Relaxed surfaces of AlIrO4 (Cmmm)

Miller indices refer to the conventional cell with roughly a = 6.3 Å, b = 6.4 Å, c = 3.0 Å. A slab's termination, or an adsorbate's site, needn't be the most stable one. Unless it was free, the lattice is the bulk crystal's, which may come from another functional.

A (010) slab (6 Al, 6 Ir and 24 O atoms), relaxed in RPBE:
36
Lattice="6.0978 0 0 0 6.3287 0 0 0 23.2861" pbc="T T F"
O 0 0 7.12
O 3.049 0 7.12
Ir 1.524 0 8.315
Ir 4.573 0 8.315
O 1.524 2.007 8.286
O 4.573 2.007 8.286
O 1.524 4.322 8.286
O 4.573 4.322 8.286
Al 0 3.164 8.541
Al 3.049 3.164 8.541
O 0 0 9.608
O 3.049 0 9.608
O 0 3.164 10.388
O 3.049 3.164 10.388
Al 0 0 11.643
Al 3.049 0 11.643
O 1.524 1.195 11.643
O 4.573 1.195 11.643
Ir 1.524 3.164 11.643
Ir 4.573 3.164 11.643
O 1.524 5.133 11.643
O 4.573 5.133 11.643
O 0 3.164 12.898
O 3.049 3.164 12.898
O 0 0 13.678
O 3.049 0 13.678
Al 0 3.164 14.745
Al 3.049 3.164 14.745
Ir 1.524 0 14.971
Ir 4.573 0 14.971
O 1.524 2.007 15.001
O 4.573 2.007 15.001
O 1.524 4.322 15.001
O 4.573 4.322 15.001
O 0 0 16.166
O 3.049 0 16.166

A (010) slab with N added as an adsorbate (6 Al, 6 Ir, 1 N and 24 O atoms, net moment 1.1 μB), relaxed in RPBE with the first 22 atoms held:
37
Lattice="6.0978 0 0 0 6.3287 0 0 0 23.2861" pbc="T T F"
O 0 0 5.87
O 3.049 0 5.87
O 1.524 2.007 7.036
O 4.573 2.007 7.036
O 1.524 4.322 7.036
O 4.573 4.322 7.036
Ir 1.524 0 7.065
Ir 4.573 0 7.065
Al 0 3.164 7.291
Al 3.049 3.164 7.291
O 0 0 8.358
O 3.049 0 8.358
O 0 3.164 9.138
O 3.049 3.164 9.138
Al 0 0 10.393
Al 3.049 0 10.393
O 1.524 1.195 10.393
O 4.573 1.195 10.393
Ir 1.524 3.164 10.393
Ir 4.573 3.164 10.393
O 1.524 5.133 10.393
O 4.573 5.133 10.393
O 3.051 3.165 11.654
O 6.095 3.164 11.663
O 3.062 0.007 12.418
O 6.043 6.319 12.426
Al 3.058 3.176 13.499
Al 6.087 3.177 13.508
Ir 1.532 0.014 13.638
Ir 4.554 0.006 13.786
O 1.542 2.013 13.778
O 4.554 2.019 13.82
O 1.543 4.338 13.769
O 4.557 4.316 13.817
O 0.024 0.008 14.892
O 3.467 6.274 15.684
N 3.658 0.672 16.598

A (010) slab with N added as an adsorbate (6 Al, 6 Ir, 1 N and 24 O atoms, net moment 0.1 μB), relaxed in RPBE with the first 22 atoms held:
37
Lattice="6.0978 0 0 0 6.3287 0 0 0 23.2861" pbc="T T F"
O 0 0 5.87
O 3.049 0 5.87
O 1.524 2.007 7.036
O 4.573 2.007 7.036
O 1.524 4.322 7.036
O 4.573 4.322 7.036
Ir 1.524 0 7.065
Ir 4.573 0 7.065
Al 0 3.164 7.291
Al 3.049 3.164 7.291
O 0 0 8.358
O 3.049 0 8.358
O 0 3.164 9.138
O 3.049 3.164 9.138
Al 0 0 10.393
Al 3.049 0 10.393
O 1.524 1.195 10.393
O 4.573 1.195 10.393
Ir 1.524 3.164 10.393
Ir 4.573 3.164 10.393
O 1.524 5.133 10.393
O 4.573 5.133 10.393
O 3.046 3.164 11.644
O 6.093 3.164 11.643
O 3.079 0 12.362
O 6.057 0 12.475
Al 3.01 3.164 13.488
Al 6.07 3.164 13.495
Ir 4.522 0 13.738
Ir 1.443 0 13.837
O 1.476 2.018 13.76
O 4.549 2.013 13.769
O 1.476 4.31 13.761
O 4.548 4.316 13.768
O 3.028 0 14.862
N 0.632 0 15.58
O 5.493 0 15.612

A (010) slab with O added as an adsorbate (6 Al, 6 Ir and 25 O atoms, net moment 0.1 μB), relaxed in RPBE with the first 22 atoms held:
37
Lattice="6.0978 0 0 0 6.3287 0 0 0 23.2861" pbc="T T F"
O 0 0 5.87
O 3.049 0 5.87
O 1.524 2.007 7.036
O 4.573 2.007 7.036
O 1.524 4.322 7.036
O 4.573 4.322 7.036
Ir 1.524 0 7.065
Ir 4.573 0 7.065
Al 0 3.164 7.291
Al 3.049 3.164 7.291
O 0 0 8.358
O 3.049 0 8.358
O 0 3.164 9.138
O 3.049 3.164 9.138
Al 0 0 10.393
Al 3.049 0 10.393
O 1.524 1.195 10.393
O 4.573 1.195 10.393
Ir 1.524 3.164 10.393
Ir 4.573 3.164 10.393
O 1.524 5.133 10.393
O 4.573 5.133 10.393
O 3.051 3.152 11.639
O 0.002 3.157 11.677
O 3.028 0.031 12.376
O 6.08 0.064 12.435
Al 3.007 3.292 13.458
Al 0.089 3.298 13.571
O 4.542 4.35 13.567
Ir 1.542 0.104 13.7
O 1.602 2.059 13.699
O 1.554 4.408 13.731
Ir 4.529 6.294 13.701
O 4.485 1.982 13.833
O 0.01 0.012 14.834
O 5.318 2.474 14.995
O 3.051 6.299 14.953

A (010) slab with O added as an adsorbate (6 Al, 6 Ir and 25 O atoms), relaxed in RPBE with the first 22 atoms held:
37
Lattice="6.0978 0 0 0 6.3287 0 0 0 23.2861" pbc="T T F"
O 0 0 5.87
O 3.049 0 5.87
O 1.524 2.007 7.036
O 4.573 2.007 7.036
O 1.524 4.322 7.036
O 4.573 4.322 7.036
Ir 1.524 0 7.065
Ir 4.573 0 7.065
Al 0 3.164 7.291
Al 3.049 3.164 7.291
O 0 0 8.358
O 3.049 0 8.358
O 0 3.164 9.138
O 3.049 3.164 9.138
Al 0 0 10.393
Al 3.049 0 10.393
O 1.524 1.195 10.393
O 4.573 1.195 10.393
Ir 1.524 3.164 10.393
Ir 4.573 3.164 10.393
O 1.524 5.133 10.393
O 4.573 5.133 10.393
O 0 3.164 11.643
O 3.049 3.164 11.644
O 6.097 0 12.361
O 3.049 0 12.505
Al 3.048 3.164 13.484
Al 6.097 3.164 13.484
O 1.517 2.006 13.746
O 4.579 2.006 13.749
O 1.517 4.323 13.746
O 4.579 4.322 13.749
Ir 1.481 0 13.777
Ir 4.616 0 13.778
O 6.097 0 14.946
O 2.376 0 15.474
O 3.72 0 15.475

A (010) slab with CO added as an adsorbate (6 Al, 1 C, 6 Ir and 25 O atoms), relaxed in RPBE with the first 22 atoms held:
38
Lattice="6.0978 0 0 0 6.3287 0 0 0 23.2861" pbc="T T F"
O 0 0 5.87
O 3.049 0 5.87
O 1.524 2.007 7.036
O 4.573 2.007 7.036
O 1.524 4.322 7.036
O 4.573 4.322 7.036
Ir 1.524 0 7.065
Ir 4.573 0 7.065
Al 0 3.164 7.291
Al 3.049 3.164 7.291
O 0 0 8.358
O 3.049 0 8.358
O 0 3.164 9.138
O 3.049 3.164 9.138
Al 0 0 10.393
Al 3.049 0 10.393
O 1.524 1.195 10.393
O 4.573 1.195 10.393
Ir 1.524 3.164 10.393
Ir 4.573 3.164 10.393
O 1.524 5.133 10.393
O 4.573 5.133 10.393
O 3.049 3.164 11.632
O 0 3.164 11.664
O 0 0 12.434
O 3.049 -0.001 12.385
Al 3.049 3.164 13.463
Al 0 3.164 13.571
Ir 1.546 0 13.699
Ir 4.552 0 13.699
O 1.552 1.997 13.721
O 4.546 1.997 13.721
O 1.552 4.33 13.721
O 4.546 4.33 13.721
O 0 -0.001 14.863
O 3.049 0 14.946
C 0.002 3.164 15.852
O 0.004 3.164 16.988

A (010) slab with CO added as an adsorbate (6 Al, 1 C, 6 Ir and 25 O atoms, net moment 0.1 μB), relaxed in RPBE with the first 22 atoms held:
38
Lattice="6.0978 0 0 0 6.3287 0 0 0 23.2861" pbc="T T F"
O 0 0 5.87
O 3.049 0 5.87
O 1.524 2.007 7.036
O 4.573 2.007 7.036
O 1.524 4.322 7.036
O 4.573 4.322 7.036
Ir 1.524 0 7.065
Ir 4.573 0 7.065
Al 0 3.164 7.291
Al 3.049 3.164 7.291
O 0 0 8.358
O 3.049 0 8.358
O 0 3.164 9.138
O 3.049 3.164 9.138
Al 0 0 10.393
Al 3.049 0 10.393
O 1.524 1.195 10.393
O 4.573 1.195 10.393
Ir 1.524 3.164 10.393
Ir 4.573 3.164 10.393
O 1.524 5.133 10.393
O 4.573 5.133 10.393
O 0.009 3.147 11.687
O 3.045 3.166 11.656
O 3.019 6.307 12.424
O 6.062 0.081 12.458
Al 3.242 3.489 13.406
Al 6.037 3.282 13.503
Ir 4.523 0.156 13.728
O 1.591 4.208 13.72
O 4.459 2.167 13.76
O 4.681 4.496 13.799
Ir 1.461 6.241 13.753
O 1.006 1.9 14.376
O 3.002 0.086 14.881
O 6.091 0.136 15.269
C 0.309 1.448 15.513
O 0.049 2.111 16.472

A (010) slab with C added as an adsorbate (6 Al, 1 C, 6 Ir and 24 O atoms, net moment 1 μB), relaxed in RPBE with the first 22 atoms held:
37
Lattice="6.0978 0 0 0 6.3287 0 0 0 23.2861" pbc="T T F"
O 0 0 5.87
O 3.049 0 5.87
O 1.524 2.007 7.036
O 4.573 2.007 7.036
O 1.524 4.322 7.036
O 4.573 4.322 7.036
Ir 1.524 0 7.065
Ir 4.573 0 7.065
Al 0 3.164 7.291
Al 3.049 3.164 7.291
O 0 0 8.358
O 3.049 0 8.358
O 0 3.164 9.138
O 3.049 3.164 9.138
Al 0 0 10.393
Al 3.049 0 10.393
O 1.524 1.195 10.393
O 4.573 1.195 10.393
Ir 1.524 3.164 10.393
Ir 4.573 3.164 10.393
O 1.524 5.133 10.393
O 4.573 5.133 10.393
O 0.003 3.164 11.647
O 3.046 3.164 11.647
O 3.068 0 12.437
O 6.079 0 12.437
Al 3.063 3.164 13.496
Al 6.084 3.164 13.496
Ir 1.524 0 13.7
Ir 4.573 0 13.744
O 1.524 1.996 13.75
O 4.573 2.023 13.745
O 1.524 4.332 13.75
O 4.573 4.305 13.745
O 0.068 0 15.068
O 2.981 0 15.068
C 4.573 0 15.667

A (010) slab with C added as an adsorbate (6 Al, 1 C, 6 Ir and 24 O atoms, net moment 0.2 μB), relaxed in RPBE with the first 22 atoms held:
37
Lattice="6.0978 0 0 0 6.3287 0 0 0 23.2861" pbc="T T F"
O 0 0 5.87
O 3.049 0 5.87
O 1.524 2.007 7.036
O 4.573 2.007 7.036
O 1.524 4.322 7.036
O 4.573 4.322 7.036
Ir 1.524 0 7.065
Ir 4.573 0 7.065
Al 0 3.164 7.291
Al 3.049 3.164 7.291
O 0 0 8.358
O 3.049 0 8.358
O 0 3.164 9.138
O 3.049 3.164 9.138
Al 0 0 10.393
Al 3.049 0 10.393
O 1.524 1.195 10.393
O 4.573 1.195 10.393
Ir 1.524 3.164 10.393
Ir 4.573 3.164 10.393
O 1.524 5.133 10.393
O 4.573 5.133 10.393
O 0.007 3.149 11.694
O 3.038 3.184 11.654
O 6.051 0.083 12.439
O 3.022 6.231 12.385
Al 3.204 3.534 13.407
Al 6.003 3.265 13.532
Ir 4.528 0.167 13.671
O 4.421 2.172 13.716
O 1.539 4.227 13.758
O 4.667 4.505 13.818
Ir 1.37 6.28 13.807
O 0.93 1.946 14.463
O 3.005 0.127 14.845
C 0.431 0.895 15.294
O 0.064 0.941 16.428

A (010) slab with H added as an adsorbate (6 Al, 1 H, 6 Ir and 24 O atoms), relaxed in RPBE with the first 22 atoms held:
37
Lattice="6.0978 0 0 0 6.3287 0 0 0 23.2861" pbc="T T F"
O 0 0 5.87
O 3.049 0 5.87
O 1.524 2.007 7.036
O 4.573 2.007 7.036
O 1.524 4.322 7.036
O 4.573 4.322 7.036
Ir 1.524 0 7.065
Ir 4.573 0 7.065
Al 0 3.164 7.291
Al 3.049 3.164 7.291
O 0 0 8.358
O 3.049 0 8.358
O 0 3.164 9.138
O 3.049 3.164 9.138
Al 0 0 10.393
Al 3.049 0 10.393
O 1.524 1.195 10.393
O 4.573 1.195 10.393
Ir 1.524 3.164 10.393
Ir 4.573 3.164 10.393
O 1.524 5.133 10.393
O 4.573 5.133 10.393
O 0 3.165 11.652
O 3.049 3.168 11.663
O 0 6.315 12.412
O 3.049 6.316 12.407
Al 3.048 3.148 13.502
Al 6.097 3.139 13.492
Ir 1.533 6.316 13.695
Ir 4.564 6.316 13.696
O 1.515 1.992 13.762
O 4.581 1.992 13.762
O 1.507 4.308 13.802
O 4.589 4.308 13.802
O 3.049 6.325 14.866
O 0 0.045 15.109
H 0 5.542 15.619

A (010) slab with H added as an adsorbate (6 Al, 1 H, 6 Ir and 24 O atoms), relaxed in RPBE with the first 22 atoms held:
37
Lattice="6.0978 0 0 0 6.3287 0 0 0 23.2861" pbc="T T F"
O 0 0 5.87
O 3.049 0 5.87
O 1.524 2.007 7.036
O 4.573 2.007 7.036
O 1.524 4.322 7.036
O 4.573 4.322 7.036
Ir 1.524 0 7.065
Ir 4.573 0 7.065
Al 0 3.164 7.291
Al 3.049 3.164 7.291
O 0 0 8.358
O 3.049 0 8.358
O 0 3.164 9.138
O 3.049 3.164 9.138
Al 0 0 10.393
Al 3.049 0 10.393
O 1.524 1.195 10.393
O 4.573 1.195 10.393
Ir 1.524 3.164 10.393
Ir 4.573 3.164 10.393
O 1.524 5.133 10.393
O 4.573 5.133 10.393
O 0 3.164 11.652
O 3.049 3.164 11.659
O 0 0 12.429
O 3.049 0 12.415
Al 0 3.164 13.49
Al 3.049 3.164 13.497
Ir 1.559 0 13.694
Ir 4.539 0 13.695
O 1.525 2.005 13.773
O 4.572 2.005 13.774
O 1.525 4.324 13.773
O 4.572 4.324 13.774
O 3.048 0 14.925
O 0 0 14.983
H 0 0 15.952

A (010) slab (8 Al, 8 Ir and 32 O atoms), relaxed in r2SCAN:
48
Lattice="6.0351 0 0 0 6.2264 0 0 0 26.2492" pbc="T T F"
O 0 0 7.111
O 3.018 0 7.111
Ir 1.509 0 8.294
Ir 4.526 0 8.294
O 1.509 1.97 8.289
O 4.526 1.97 8.289
O 1.509 4.257 8.289
O 4.526 4.257 8.289
Al 0 3.113 8.546
Al 3.018 3.113 8.546
O 0 0 9.57
O 3.018 0 9.57
O 0 3.113 10.352
O 3.018 3.113 10.352
Al 0 0 11.486
Al 3.018 0 11.486
O 1.509 1.186 11.53
O 4.526 1.186 11.53
O 1.509 5.041 11.53
O 4.526 5.041 11.53
Ir 1.509 3.113 11.607
Ir 4.526 3.113 11.607
O 0 3.113 12.843
O 3.018 3.113 12.843
O 0 0 13.406
O 3.018 0 13.406
Ir 1.509 0 14.643
Ir 4.526 0 14.643
O 1.509 1.927 14.72
O 4.526 1.927 14.72
O 1.509 4.299 14.72
O 4.526 4.299 14.72
Al 0 3.113 14.763
Al 3.018 3.113 14.763
O 0 0 15.898
O 3.018 0 15.898
O 0 3.113 16.679
O 3.018 3.113 16.679
Al 0 0 17.703
Al 3.018 0 17.703
O 1.509 1.144 17.96
O 4.526 1.144 17.96
Ir 1.509 3.113 17.955
Ir 4.526 3.113 17.955
O 1.509 5.083 17.96
O 4.526 5.083 17.96
O 0 3.113 19.138
O 3.018 3.113 19.138

A (111) slab (10 Al, 10 Ir and 40 O atoms), relaxed in r2SCAN:
60
Lattice="4.4256 0 0 0.0913 10.7126 0 0 0 25.8346" pbc="T T F"
O 1.207 1.08 7.166
O 1.252 6.436 7.166
O 0.789 3.816 7.263
O 0.835 9.172 7.263
Ir 2 2.578 7.909
Ir 2.046 7.934 7.909
Al 0.088 5.332 8.119
Al 0.134 10.689 8.119
O 3.064 4.238 8.619
O 3.109 9.594 8.619
O 3.486 1.517 8.667
O 3.532 6.873 8.667
O 0.808 0.17 9.736
O 1.352 2.803 9.693
O 0.853 5.526 9.736
O 1.397 8.159 9.693
Al 4.379 1.689 10.437
Ir 2.258 4.363 10.419
Al 4.424 7.045 10.437
Ir 2.303 9.72 10.419
O 3.058 0.591 11.176
O 3.611 3.244 11.177
O 3.104 5.947 11.176
O 3.656 8.6 11.177
O 0.822 1.848 12.148
O 0.868 7.204 12.148
O 1.373 4.485 12.175
O 1.419 9.842 12.175
Ir 2.19 0.722 12.917
Al 4.426 3.4 12.917
Ir 2.236 6.078 12.917
Al 4.471 8.756 12.917
O 3.053 2.315 13.66
O 3.604 4.952 13.687
O 3.098 7.671 13.66
O 3.649 10.308 13.687
O 1.322 0.853 14.659
O 0.815 3.556 14.657
O 1.367 6.209 14.659
O 0.861 8.912 14.657
Ir 2.168 2.437 15.415
Al 0.047 5.111 15.398
Ir 2.214 7.793 15.415
Al 0.092 10.467 15.398
O 3.572 1.274 16.098
O 3.074 3.997 16.141
O 3.618 6.63 16.098
O 3.12 9.353 16.141
O 1.362 2.562 17.216
O 0.94 5.283 17.168
O 1.408 7.918 17.216
O 0.985 10.639 17.168
Al 4.337 1.468 17.716
Al 4.383 6.824 17.716
Ir 2.426 4.222 17.925
Ir 2.471 9.578 17.925
O 3.637 2.984 18.572
O 3.682 8.34 18.572
O 3.173 0.364 18.669
O 3.219 5.72 18.669

A (130) slab (12 Al, 12 Ir and 48 O atoms), relaxed in r2SCAN with the first 30 atoms held:
72
Lattice="6.0351 0 0 0 9.8551 0 0 0 26.6189" pbc="T T F"
O 0 8.515 11.135
O 3.018 8.515 11.135
Al 0 2.008 11.322
Al 3.018 2.008 11.322
O 0 5.356 11.51
O 3.018 5.356 11.51
O 1.509 0.882 11.701
O 4.526 0.882 11.701
Ir 1.509 8.913 12.316
Ir 4.526 8.913 12.316
O 1.509 7.088 12.93
O 4.526 7.088 12.93
O 0 2.614 13.122
O 3.018 2.614 13.122
Al 0 5.962 13.309
Al 3.018 5.962 13.309
O 0 9.31 13.497
O 3.018 9.31 13.497
O 1.509 4.837 13.689
O 4.526 4.837 13.689
Ir 1.509 3.012 14.303
Ir 4.526 3.012 14.303
O 1.509 1.187 14.918
O 4.526 1.187 14.918
O 0 6.568 15.109
O 3.018 6.568 15.109
Al 0 0.062 15.297
Al 3.018 0.062 15.297
O 0 3.41 15.484
O 3.018 3.41 15.484
O 0 0.348 6.872
O 3.018 0.348 6.872
O 1.509 2.761 7.419
O 4.526 2.761 7.419
Ir 1.509 0.733 8.004
Ir 4.526 0.733 8.004
Al 0 3.072 8.23
Al 3.018 3.072 8.23
O 1.509 8.846 8.8
O 4.526 8.846 8.8
O 0 4.574 9.076
O 3.018 4.574 9.076
O 0 1.535 9.24
O 3.018 1.535 9.24
Al 0 7.875 9.459
Al 3.018 7.875 9.459
O 1.509 6.753 9.599
O 4.526 6.753 9.599
Ir 1.509 4.962 10.348
Ir 4.526 4.962 10.348
O 1.509 3.087 10.871
O 4.526 3.087 10.871
O 1.509 8.816 15.686
O 4.526 8.816 15.686
Ir 1.509 6.983 16.325
Ir 4.526 6.983 16.325
O 1.509 5.141 17.023
O 4.526 5.141 17.023
O 0 0.783 17.109
O 3.018 0.783 17.109
Al 0 3.955 17.209
Al 3.018 3.955 17.209
O 0 7.355 17.44
O 3.018 7.355 17.44
O 1.509 2.954 17.771
O 4.526 2.954 17.771
Ir 1.509 1.01 18.378
Ir 4.526 1.01 18.378
O 1.509 9.224 18.912
O 4.526 9.224 18.912
O 0 1.602 19.424
O 3.018 1.602 19.424

A (221) slab (6 Al, 6 Ir and 24 O atoms, net moment 0.4 μB), relaxed in r2SCAN with the first 15 atoms held:
36
Lattice="4.4256 0 0 0.0457 7.4838 0 0 0 25.4493" pbc="T T F"
O 0.835 3.151 10.729
Al 4.426 4.867 10.94
O 3.59 6.583 11.152
O 1.304 0.607 11.647
Ir 2.19 2.342 11.832
O 3.076 4.077 12.018
O 0.835 5.584 12.513
Al 4.426 7.3 12.725
O 3.545 1.532 12.936
O 1.304 3.04 13.432
Ir 2.19 4.775 13.617
O 3.076 6.51 13.802
O 0.79 0.534 14.298
Al 4.38 2.25 14.509
O 3.545 3.966 14.721
O 0.959 5.671 7.009
O 1.256 3.074 8.005
Ir 2.066 4.675 8.202
Al 0.255 6.71 8.213
O 2.984 6.585 8.357
O 0.727 0.762 8.855
Al 0.075 2.43 9.302
O 3.534 4.069 9.328
O 1.107 5.721 9.624
Ir 2.217 7.388 10.041
O 3.076 1.645 10.196
O 1.314 5.517 15.261
Ir 2.249 7.283 15.475
O 3.055 1.536 15.663
O 0.89 3.054 16.035
Al 4.305 4.722 16.107
O 3.536 6.331 16.44
O 1.379 0.557 16.972
Ir 2.101 2.358 17.343
O 3.218 3.795 17.324
O 1.509 2.203 18.928

A (100) slab (8 Al, 8 Ir and 32 O atoms), relaxed in r2SCAN:
48
Lattice="6.0351 0 0 0 6.291 0 0 0 27.5108" pbc="T T F"
O 1.509 0 7.089
O 4.526 0 7.089
Ir 1.509 0 8.847
Ir 4.526 0 8.847
O 0 1.402 8.89
O 3.018 1.402 8.89
O 0 4.889 8.89
O 3.018 4.889 8.89
Al 0 3.146 9.474
Al 3.018 3.146 9.474
O 1.509 3.146 10.326
O 4.526 3.146 10.326
O 1.509 0 10.87
O 4.526 0 10.87
Al 0 0 12.015
Al 3.018 0 12.015
O 0 1.893 12.26
O 3.018 1.893 12.26
O 0 4.398 12.26
O 3.018 4.398 12.26
Ir 1.509 3.146 12.36
Ir 4.526 3.146 12.36
O 1.509 0 13.276
O 4.526 0 13.276
O 1.509 3.146 14.235
O 4.526 3.146 14.235
Ir 1.509 0 15.151
Ir 4.526 0 15.151
O 0 1.253 15.251
O 3.018 1.253 15.251
O 0 5.038 15.251
O 3.018 5.038 15.251
Al 0 3.146 15.496
Al 3.018 3.146 15.496
O 1.509 3.146 16.641
O 4.526 3.146 16.641
O 1.509 0 17.185
O 4.526 0 17.185
Al 0 0 18.037
Al 3.018 0 18.037
O 0 1.744 18.621
O 3.018 1.744 18.621
O 0 4.547 18.621
O 3.018 4.547 18.621
Ir 1.509 3.146 18.663
Ir 4.526 3.146 18.664
O 1.509 3.146 20.422
O 4.526 3.146 20.422

A (110) slab (12 Al, 12 Ir and 48 O atoms, net moment 0.4 μB), relaxed in r2SCAN with the first 28 atoms held:
72
Lattice="7.4839 0 0 2.2497 7.1378 0 0 0 27.5962" pbc="T T F"
O 0.696 1.603 11.585
O 3.129 3.387 11.585
O 5.562 5.172 11.585
O 7.996 6.956 11.585
Al 7.457 0.037 12.429
Al 2.406 1.821 12.429
Al 4.84 3.606 12.429
Al 7.273 5.39 12.429
O 1.684 0.255 13.274
O 4.117 2.04 13.274
O 6.551 3.824 13.274
O 8.984 5.609 13.274
O 6.659 1.125 13.765
O 1.608 2.91 13.765
O 4.042 4.694 13.765
O 6.475 6.479 13.765
Ir 4.918 0.947 14.642
Ir 7.352 2.732 14.642
Ir 2.301 4.516 14.642
Ir 4.734 6.301 14.642
O 3.178 0.77 15.519
O 5.611 2.554 15.519
O 8.044 4.338 15.519
O 2.994 6.123 15.519
O 0.669 1.64 16.011
O 3.102 3.424 16.011
O 5.535 5.208 16.011
O 7.969 6.993 16.011
O 0.853 1.272 7.01
O 3.397 3.138 7.01
Al 2.308 1.956 7.794
Al 0.23 0.128 8.161
Al 4.675 3.388 8.161
O 6.468 3.709 8.545
O 9.119 5.653 8.545
O 1.864 0.205 8.859
O 4.111 1.852 8.859
Al 7.525 5.047 9.022
O 1.602 2.918 9.208
O 6.67 1.003 9.326
O 4.155 4.646 9.326
O 6.518 6.42 9.312
Ir 4.935 0.899 10.248
Ir 7.361 2.636 10.165
Ir 2.389 4.479 10.165
Ir 4.776 6.27 10.248
O 7.938 4.484 10.817
O 3.209 0.726 11.14
O 5.624 2.515 11.068
O 3.027 6.099 11.068
Al 7.468 0.11 16.848
Al 7.207 5.476 16.803
Al 2.411 1.813 16.904
Al 4.766 3.621 16.852
O 1.657 0.238 17.713
O 4.124 2.064 17.72
O 6.511 3.902 17.67
O 8.925 5.671 17.666
O 6.441 6.54 18.148
O 6.652 1.16 18.22
O 1.6 2.921 18.214
O 4.004 4.736 18.188
Ir 7.276 2.846 19.005
Ir 2.218 4.635 18.998
Ir 4.925 0.93 19.163
Ir 4.755 6.297 19.176
O 3.081 0.843 19.848
O 5.625 2.585 19.921
O 2.963 6.117 19.942
O 8.141 4.222 20.01
O 5.516 5.286 20.351
O 7.806 7.046 20.423

A (110) slab (6 Al, 6 Ir and 24 O atoms), relaxed in r2SCAN:
36
Lattice="4.4256 0 0 0 6.0351 0 0 0 27.5962" pbc="T T F"
O 1.05 1.498 7.857
O 1.051 4.538 7.856
Al 0.343 3.018 8.228
O 3.092 3.018 8.417
O 3.187 0.001 8.577
Ir 2.231 1.445 9.324
Ir 2.231 4.591 9.324
O 1.079 3.018 9.998
O 1.286 0 10.217
O 3.49 1.535 10.787
O 3.49 4.501 10.787
Al 4.385 0 11.589
Al 4.373 3.018 11.585
O 0.826 1.522 12.383
O 0.826 4.513 12.383
O 3.058 0 12.945
O 3.067 3.018 12.971
Ir 2.144 1.509 13.798
Ir 2.144 4.526 13.798
O 1.222 0 14.626
O 1.23 3.018 14.651
O 3.462 1.495 15.213
O 3.462 4.539 15.213
Al 4.341 0 16.011
Al 4.329 3.017 16.007
O 0.799 1.483 16.809
O 0.799 4.552 16.809
O 3.003 3.017 17.379
O 3.21 0 17.598
Ir 2.057 1.572 18.272
Ir 2.057 4.462 18.272
O 1.101 3.017 19.019
O 1.196 6.034 19.18
Al 3.945 0 19.368
O 3.238 1.52 19.74
O 3.238 4.515 19.74
